Relaxed structures: P63/mmc GaS(0001) on P42/mnm TiO2(100)

8 cells of GaS(0001) on 6 of TiO2(100), with [1-100] along [001]; the film is strained by −3.9% and −4.6% in the plane and +2.6% along its normal. The learned potential PET-MAD placed the film on the substrate, for up to three pairs of terminations. DFT then relaxed up to 6 Å on each side of the interface, with the rest of the substrate held and the rest of the film rigid, and the same atoms of each slab alone.

The interface (48 Ga, 96 O, 48 S and 48 Ti atoms), relaxed in r2SCAN+rVV10:
240
Lattice="5.9148 0 0 0 13.7624 0 0 0 56" pbc="T T F"
O 2.956 1.715 7.384
O 5.913 1.715 7.384
O 2.956 6.302 7.384
O 5.913 6.302 7.384
O 2.956 10.89 7.384
O 5.913 10.89 7.384
Ti 1.475 2.211 8.359
Ti 4.433 2.211 8.359
Ti 1.475 6.798 8.359
Ti 4.433 6.798 8.359
Ti 1.475 11.386 8.359
Ti 4.433 11.386 8.359
O 0.003 3.413 9.141
O 2.96 3.413 9.141
O 0.003 8 9.141
O 2.96 8 9.141
O 0.003 12.588 9.141
O 2.96 12.588 9.141
O 1.48 1.005 9.727
O 4.437 1.005 9.727
O 1.48 5.592 9.727
O 4.437 5.592 9.727
O 1.48 10.18 9.727
O 4.437 10.18 9.727
Ti 2.948 4.555 10.601
Ti 5.905 4.555 10.601
Ti 2.948 9.142 10.601
Ti 5.905 9.142 10.601
Ti 2.948 13.73 10.601
Ti 5.905 13.73 10.601
O 1.478 3.74 11.496
O 4.436 3.74 11.496
O 1.478 8.327 11.496
O 4.436 8.327 11.496
O 1.478 12.915 11.496
O 4.436 12.915 11.496
O 0.001 1.45 12.01
O 2.958 1.45 12.01
O 0.001 6.037 12.01
O 2.958 6.037 12.01
O 0.001 10.625 12.01
O 2.958 10.625 12.01
Ti 1.479 2.294 12.914
Ti 4.436 2.294 12.914
Ti 1.479 6.881 12.914
Ti 4.436 6.881 12.914
Ti 1.479 11.469 12.914
Ti 4.436 11.469 12.914
O 0 3.192 13.812
O 2.957 3.192 13.812
O 0 7.779 13.812
O 2.957 7.779 13.812
O 0 12.367 13.812
O 2.957 12.367 13.812
O 1.479 0.898 14.31
O 4.436 0.898 14.31
O 1.479 5.485 14.31
O 4.436 5.485 14.31
O 1.479 10.073 14.31
O 4.436 10.073 14.31
Ti 0 0 15.208
Ti 2.957 0 15.208
Ti 0 4.588 15.208
Ti 2.957 4.588 15.208
Ti 0 9.175 15.208
Ti 2.957 9.175 15.208
O 1.479 3.689 16.106
O 4.436 3.689 16.106
O 1.479 8.277 16.106
O 4.436 8.277 16.106
O 1.479 12.864 16.106
O 4.436 12.864 16.106
O 0 1.396 16.604
O 2.957 1.396 16.604
O 0 5.983 16.604
O 2.957 5.983 16.604
O 0 10.571 16.604
O 2.957 10.571 16.604
Ti 1.479 2.294 17.502
Ti 4.436 2.294 17.502
Ti 1.479 6.881 17.502
Ti 4.436 6.881 17.502
Ti 1.479 11.469 17.502
Ti 4.436 11.469 17.502
O 0 3.192 18.4
O 2.957 3.192 18.4
O 0 7.779 18.4
O 2.957 7.779 18.4
O 0 12.367 18.4
O 2.957 12.367 18.4
O 1.479 0.898 18.898
O 4.436 0.898 18.898
O 1.479 5.485 18.898
O 4.436 5.485 18.898
O 1.479 10.073 18.898
O 4.436 10.073 18.898
Ti 0 0 19.796
Ti 2.957 0 19.796
Ti 0 4.588 19.796
Ti 2.957 4.588 19.796
Ti 0 9.175 19.796
Ti 2.957 9.175 19.796
O 1.479 3.73 20.694
O 4.436 3.73 20.694
O 1.479 8.317 20.694
O 4.436 8.317 20.694
O 1.479 12.905 20.694
O 4.436 12.905 20.694
O 0.001 1.432 21.218
O 2.958 1.432 21.218
O 0.001 6.019 21.219
O 2.958 6.02 21.218
O 0 10.607 21.218
O 2.958 10.607 21.218
Ti 1.479 2.266 22.11
Ti 4.438 2.265 22.108
Ti 1.48 6.853 22.11
Ti 4.437 6.852 22.109
Ti 1.479 11.44 22.109
Ti 4.435 11.44 22.109
O 0 3.306 22.961
O 2.958 3.304 22.966
O 0 7.892 22.968
O 2.958 7.893 22.961
O 0 12.479 22.963
O 2.958 12.48 22.965
O 1.476 1.112 23.567
O 4.439 1.112 23.566
O 1.482 5.7 23.567
O 4.433 5.699 23.567
O 1.478 10.287 23.566
O 4.437 10.287 23.567
Ti 0 4.506 24.343
Ti 2.958 4.502 24.349
Ti 2.958 9.093 24.341
Ti 0.001 13.678 24.343
Ti 2.958 13.681 24.349
Ti 0 9.091 24.352
O 1.475 3.976 25.304
O 4.441 3.977 25.304
O 1.482 8.567 25.305
O 4.434 8.564 25.304
O 1.48 13.152 25.304
O 4.435 13.153 25.304
S 2.957 1.31 28.009
S 5.908 3.018 28.039
S 0 6.466 28.004
S 5.912 9.92 28.027
S 2.954 11.621 28.014
S 2.953 4.761 28.056
S 2.948 8.184 28.065
S 5.907 13.355 28.074
Ga 4.92 1.315 29.192
Ga 1.971 3.022 29.169
Ga 4.94 4.752 29.172
Ga 1.958 6.47 29.193
Ga 4.938 8.185 29.164
Ga 1.972 9.918 29.181
Ga 4.918 11.625 29.181
Ga 1.986 13.348 29.166
Ga 4.927 1.31 31.615
Ga 1.976 3.026 31.605
Ga 4.934 4.75 31.606
Ga 1.969 6.468 31.616
Ga 4.936 8.188 31.603
Ga 1.972 9.912 31.611
Ga 4.929 11.627 31.611
Ga 1.98 13.35 31.604
S 2.954 1.308 32.754
S 5.912 3.028 32.754
S 2.954 4.749 32.754
S 5.912 6.469 32.754
S 2.954 8.189 32.754
S 5.912 9.909 32.754
S 2.954 11.63 32.754
S 5.912 13.35 32.754
S 4.93 1.312 35.97
S 1.972 3.033 35.97
S 4.93 4.753 35.97
S 1.972 6.473 35.97
S 4.93 8.193 35.97
S 1.972 9.914 35.97
S 4.93 11.634 35.97
S 1.972 13.354 35.97
Ga 2.953 1.312 37.116
Ga 5.911 3.033 37.116
Ga 2.953 4.753 37.116
Ga 5.911 6.473 37.116
Ga 2.953 8.194 37.116
Ga 5.911 9.914 37.116
Ga 2.953 11.634 37.116
Ga 5.911 13.355 37.116
Ga 2.95 1.311 39.548
Ga 5.907 3.031 39.548
Ga 2.95 4.752 39.548
Ga 5.907 6.472 39.548
Ga 2.95 8.192 39.548
Ga 5.907 9.913 39.548
Ga 2.95 11.633 39.548
Ga 5.907 13.353 39.548
S 4.926 1.311 40.691
S 1.969 3.031 40.691
S 4.926 4.752 40.691
S 1.969 6.472 40.691
S 4.926 8.192 40.691
S 1.969 9.913 40.691
S 4.926 11.633 40.691
S 1.969 13.353 40.691
S 2.944 1.316 43.906
S 5.901 3.036 43.906
S 2.944 4.756 43.906
S 5.901 6.477 43.906
S 2.944 8.197 43.906
S 5.901 9.917 43.906
S 2.944 11.637 43.906
S 5.901 13.358 43.906
Ga 4.922 1.315 45.046
Ga 1.965 3.036 45.046
Ga 4.922 4.756 45.046
Ga 1.965 6.476 45.046
Ga 4.922 8.197 45.046
Ga 1.965 9.917 45.046
Ga 4.922 11.637 45.046
Ga 1.965 13.358 45.046
Ga 4.921 1.316 47.482
Ga 1.964 3.037 47.482
Ga 4.921 4.757 47.482
Ga 1.964 6.477 47.482
Ga 4.921 8.197 47.482
Ga 1.964 9.918 47.482
Ga 4.921 11.638 47.482
Ga 1.964 13.358 47.482
S 2.944 1.317 48.629
S 5.902 3.038 48.629
S 2.944 4.758 48.629
S 5.902 6.478 48.629
S 2.944 8.199 48.629
S 5.902 9.919 48.629
S 2.944 11.639 48.629
S 5.902 13.36 48.629

The strained slab of P63/mmc GaS(0001) alone (48 Ga and 48 S atoms), relaxed in r2SCAN+rVV10:
96
Lattice="5.9148 0 0 0 13.7624 0 0 0 34.56" pbc="T T F"
S 2.952 1.308 6.99
S 5.909 3.028 6.99
S 2.952 4.749 6.99
S 5.909 6.469 6.99
S 2.952 8.189 6.99
S 5.909 9.909 6.99
S 2.952 11.63 6.99
S 5.909 13.35 6.99
Ga 4.929 1.308 8.136
Ga 1.972 3.028 8.136
Ga 4.929 4.749 8.136
Ga 1.972 6.469 8.136
Ga 4.929 8.189 8.136
Ga 1.972 9.909 8.136
Ga 4.929 11.63 8.136
Ga 1.972 13.35 8.136
Ga 4.932 1.306 10.566
Ga 1.974 3.027 10.566
Ga 4.932 4.747 10.566
Ga 1.974 6.467 10.566
Ga 4.932 8.187 10.566
Ga 1.974 9.908 10.566
Ga 4.932 11.628 10.566
Ga 1.974 13.348 10.566
S 2.955 1.306 11.71
S 5.912 3.026 11.71
S 2.955 4.747 11.71
S 5.912 6.467 11.71
S 2.955 8.187 11.71
S 5.912 9.908 11.71
S 2.955 11.628 11.71
S 5.912 13.348 11.71
S 4.931 1.31 14.926
S 1.973 3.031 14.926
S 4.931 4.751 14.926
S 1.973 6.471 14.926
S 4.931 8.192 14.926
S 1.973 9.912 14.926
S 4.931 11.632 14.926
S 1.973 13.352 14.926
Ga 2.954 1.311 16.072
Ga 5.911 3.031 16.072
Ga 2.954 4.751 16.072
Ga 5.911 6.472 16.072
Ga 2.954 8.192 16.072
Ga 5.911 9.912 16.072
Ga 2.954 11.633 16.072
Ga 5.911 13.353 16.072
Ga 2.95 1.309 18.504
Ga 5.908 3.029 18.504
Ga 2.95 4.75 18.504
Ga 5.908 6.47 18.504
Ga 2.95 8.19 18.504
Ga 5.908 9.911 18.504
Ga 2.95 11.631 18.504
Ga 5.908 13.351 18.504
S 4.927 1.309 19.647
S 1.97 3.03 19.647
S 4.927 4.75 19.647
S 1.97 6.47 19.647
S 4.927 8.191 19.647
S 1.97 9.911 19.647
S 4.927 11.631 19.647
S 1.97 13.351 19.647
S 2.944 1.314 22.862
S 5.902 3.034 22.862
S 2.944 4.754 22.862
S 5.902 6.475 22.862
S 2.944 8.195 22.862
S 5.902 9.915 22.862
S 2.944 11.636 22.862
S 5.902 13.356 22.862
Ga 4.923 1.314 24.002
Ga 1.966 3.034 24.002
Ga 4.923 4.754 24.002
Ga 1.966 6.475 24.002
Ga 4.923 8.195 24.002
Ga 1.966 9.915 24.002
Ga 4.923 11.636 24.002
Ga 1.966 13.356 24.002
Ga 4.922 1.314 26.438
Ga 1.965 3.035 26.438
Ga 4.922 4.755 26.438
Ga 1.965 6.475 26.438
Ga 4.922 8.196 26.438
Ga 1.965 9.916 26.438
Ga 4.922 11.636 26.438
Ga 1.965 13.357 26.438
S 2.945 1.315 27.585
S 5.903 3.036 27.585
S 2.945 4.756 27.585
S 5.903 6.476 27.585
S 2.945 8.197 27.585
S 5.903 9.917 27.585
S 2.945 11.637 27.585
S 5.903 13.358 27.585
